Relaxed structures: P63mc PbI2(0001) [4H polytype] on P4/nmm SnO(001)

5 cells of PbI2(0001) on 6 of SnO(001), with [1-100] along [100]; the film is strained by −0.3% and −4.0% in the plane and +2.3% along its normal. The learned potential PET-MAD placed the film on the substrate, for up to three pairs of terminations. DFT then relaxed up to 6 Å on each side of the interface, with the rest of the substrate held and the rest of the film rigid, and the same atoms of each slab alone.

The interface (40 I, 60 O, 20 Pb and 60 Sn atoms), relaxed in r2SCAN+rVV10:
180
Lattice="-7.5945 0 0 -3.7972 -11.3917 0 0 0 64" pbc="T T F"
Sn -7.599 -9.49 6.625
Sn -3.802 -9.49 6.625
Sn -7.599 -5.693 6.625
Sn -3.802 -5.693 6.625
Sn -7.599 -1.896 6.625
Sn -3.802 -1.896 6.625
O -7.6 -11.388 7.787
O -3.803 -11.388 7.787
O -9.499 -9.49 7.788
O -5.702 -9.49 7.788
O -7.6 -7.591 7.787
O -3.803 -7.591 7.787
O -5.702 -5.692 7.788
O -1.905 -5.692 7.788
O -7.6 -3.794 7.787
O -3.803 -3.794 7.787
O -5.702 -1.895 7.788
O -1.905 -1.895 7.788
Sn -9.497 -11.388 8.94
Sn -5.7 -11.388 8.94
Sn -9.497 -7.591 8.94
Sn -5.7 -7.591 8.94
Sn -5.7 -3.794 8.94
Sn -1.903 -3.794 8.94
Sn -7.594 -9.493 11.531
Sn -3.797 -9.493 11.531
Sn -7.594 -5.696 11.531
Sn -3.797 -5.696 11.531
Sn -7.594 -1.899 11.531
Sn -3.797 -1.899 11.531
O -9.493 -9.493 12.683
O -5.696 -9.493 12.683
O -7.594 -7.594 12.683
O -3.797 -7.594 12.683
O -5.696 -5.696 12.683
O -1.899 -5.696 12.683
O -7.594 -3.797 12.683
O -3.797 -3.797 12.683
O -5.696 -1.899 12.683
O -1.899 -1.899 12.683
O -3.797 0 12.683
O 0 0 12.683
Sn -9.493 -7.594 13.835
Sn -5.696 -7.594 13.835
Sn -5.696 -3.797 13.835
Sn -1.899 -3.797 13.835
Sn -5.696 0 13.835
Sn -1.899 0 13.835
Sn -7.594 -9.493 16.302
Sn -3.797 -9.493 16.302
Sn -7.594 -5.696 16.302
Sn -3.797 -5.696 16.302
Sn -7.594 -1.899 16.302
Sn -3.797 -1.899 16.302
O -9.493 -9.493 17.453
O -5.696 -9.493 17.453
O -7.594 -7.594 17.453
O -3.797 -7.594 17.453
O -5.696 -5.696 17.453
O -1.899 -5.696 17.453
O -7.594 -3.797 17.453
O -3.797 -3.797 17.453
O -5.696 -1.899 17.453
O -1.899 -1.899 17.453
O -3.797 0 17.453
O 0 0 17.453
Sn -9.493 -7.594 18.605
Sn -5.696 -7.594 18.605
Sn -5.696 -3.797 18.605
Sn -1.899 -3.797 18.605
Sn -5.696 0 18.605
Sn -1.899 0 18.605
Sn -7.594 -9.493 21.073
Sn -3.797 -9.493 21.073
Sn -7.594 -5.696 21.073
Sn -3.797 -5.696 21.073
Sn -7.594 -1.899 21.073
Sn -3.797 -1.899 21.073
O -9.493 -9.493 22.224
O -5.696 -9.493 22.224
O -7.594 -7.594 22.224
O -3.797 -7.594 22.224
O -5.696 -5.696 22.224
O -1.899 -5.696 22.224
O -7.594 -3.797 22.224
O -3.797 -3.797 22.224
O -5.696 -1.899 22.224
O -1.899 -1.899 22.224
O -3.797 0 22.224
O 0 0 22.224
Sn -9.493 -7.594 23.376
Sn -5.696 -7.594 23.376
Sn -5.696 -3.797 23.376
Sn -1.899 -3.797 23.376
Sn -5.696 0 23.376
Sn -1.899 0 23.376
Sn -7.591 -9.491 25.916
Sn -3.795 -9.502 25.93
Sn -7.592 -5.691 25.929
Sn -3.793 -5.703 25.918
Sn -7.591 -1.9 25.936
Sn -3.793 -1.901 25.912
O -9.486 -9.496 27.077
O -5.697 -9.495 27.079
O -7.591 -7.593 27.078
O -3.793 -7.6 27.08
O -5.689 -5.697 27.078
O -1.899 -5.698 27.08
O -7.592 -3.797 27.099
O -3.793 -3.801 27.064
O -5.686 -1.9 27.077
O -1.901 -1.901 27.08
O -7.592 -0.004 27.1
O -3.793 0 27.062
Sn -9.488 -7.598 28.232
Sn -5.692 -7.596 28.232
Sn -5.678 -3.799 28.233
Sn -1.91 -3.799 28.234
Sn -5.677 -0.003 28.233
Sn -1.911 -0.002 28.234
I -7.571 -8.78 31.839
I -3.774 -6.454 31.841
I -3.774 -1.921 31.816
I -3.773 -11.023 31.881
I -7.571 -4.212 31.88
Pb -6.352 -11.042 33.774
Pb -10.137 -8.744 33.787
Pb -6.34 -6.488 33.787
Pb -2.555 -4.19 33.774
Pb -6.332 -1.921 33.795
I -8.929 -11.025 35.72
I -5.122 -8.77 35.715
I -8.92 -6.463 35.716
I -5.13 -4.209 35.721
I -1.317 -1.921 35.715
I -3.932 -11.034 39.048
I -7.729 -8.756 39.048
I -3.932 -6.478 39.048
I -7.729 -4.199 39.048
I -3.932 -1.921 39.048
Pb -8.958 -11.033 40.986
Pb -5.161 -8.755 40.986
Pb -8.958 -6.477 40.986
Pb -5.161 -4.198 40.986
Pb -1.363 -1.92 40.986
I -6.395 -11.034 42.922
I -10.192 -8.756 42.922
I -6.395 -6.477 42.922
I -2.598 -4.199 42.922
I -6.395 -1.921 42.922
I -3.848 -11.035 46.271
I -7.645 -8.757 46.271
I -3.848 -6.479 46.271
I -7.645 -4.2 46.271
I -3.848 -1.922 46.271
Pb -6.417 -11.034 48.208
Pb -10.214 -8.755 48.208
Pb -6.417 -6.477 48.208
Pb -2.619 -4.199 48.208
Pb -6.417 -1.921 48.208
I -8.981 -11.035 50.144
I -5.184 -8.757 50.144
I -8.981 -6.478 50.144
I -5.184 -4.2 50.144
I -1.387 -1.922 50.144
I -3.981 -11.037 53.488
I -7.778 -8.759 53.488
I -3.981 -6.481 53.488
I -7.778 -4.202 53.488
I -3.981 -1.924 53.488
Pb -8.999 -11.037 55.42
Pb -5.201 -8.759 55.42
Pb -8.999 -6.48 55.42
Pb -5.201 -4.202 55.42
Pb -1.404 -1.924 55.42
I -6.429 -11.038 57.358
I -10.227 -8.76 57.358
I -6.429 -6.482 57.358
I -2.632 -4.203 57.358
I -6.429 -1.925 57.358

The strained slab of P63mc PbI2(0001) [4H polytype] alone (40 I and 20 Pb atoms), relaxed in r2SCAN+rVV10:
60
Lattice="-7.5945 0 0 -3.7972 -11.3917 0 0 0 40.32" pbc="T T F"
I -3.764 -11.037 7.397
I -7.563 -8.759 7.4
I -3.765 -6.481 7.398
I -7.561 -4.202 7.398
I -3.765 -1.924 7.4
Pb -6.334 -11.037 9.336
Pb -10.132 -8.758 9.336
Pb -6.336 -6.481 9.335
Pb -2.537 -4.201 9.336
Pb -6.335 -1.923 9.336
I -8.911 -11.037 11.268
I -5.113 -8.759 11.268
I -8.912 -6.481 11.269
I -5.115 -4.202 11.268
I -1.316 -1.923 11.27
I -3.921 -11.036 14.614
I -7.718 -8.758 14.614
I -3.921 -6.479 14.614
I -7.718 -4.201 14.614
I -3.921 -1.922 14.614
Pb -8.947 -11.035 16.551
Pb -5.15 -8.756 16.551
Pb -8.947 -6.478 16.551
Pb -5.15 -4.2 16.551
Pb -1.353 -1.921 16.551
I -6.384 -11.035 18.488
I -10.181 -8.757 18.488
I -6.384 -6.479 18.488
I -2.587 -4.2 18.488
I -6.384 -1.922 18.488
I -3.837 -11.037 21.836
I -7.634 -8.758 21.836
I -3.837 -6.48 21.836
I -7.634 -4.201 21.836
I -3.837 -1.923 21.836
Pb -6.406 -11.035 23.773
Pb -10.203 -8.757 23.773
Pb -6.406 -6.479 23.773
Pb -2.609 -4.2 23.773
Pb -6.406 -1.922 23.773
I -8.97 -11.036 25.71
I -5.173 -8.758 25.71
I -8.97 -6.48 25.71
I -5.173 -4.201 25.71
I -1.376 -1.923 25.71
I -3.97 -11.039 29.053
I -7.767 -8.76 29.053
I -3.97 -6.482 29.053
I -7.767 -4.204 29.053
I -3.97 -1.925 29.053
Pb -8.988 -11.038 30.985
Pb -5.19 -8.76 30.985
Pb -8.988 -6.482 30.985
Pb -5.19 -4.203 30.985
Pb -1.393 -1.925 30.985
I -6.418 -11.039 32.923
I -10.216 -8.761 32.923
I -6.418 -6.483 32.923
I -2.621 -4.204 32.923
I -6.418 -1.926 32.923
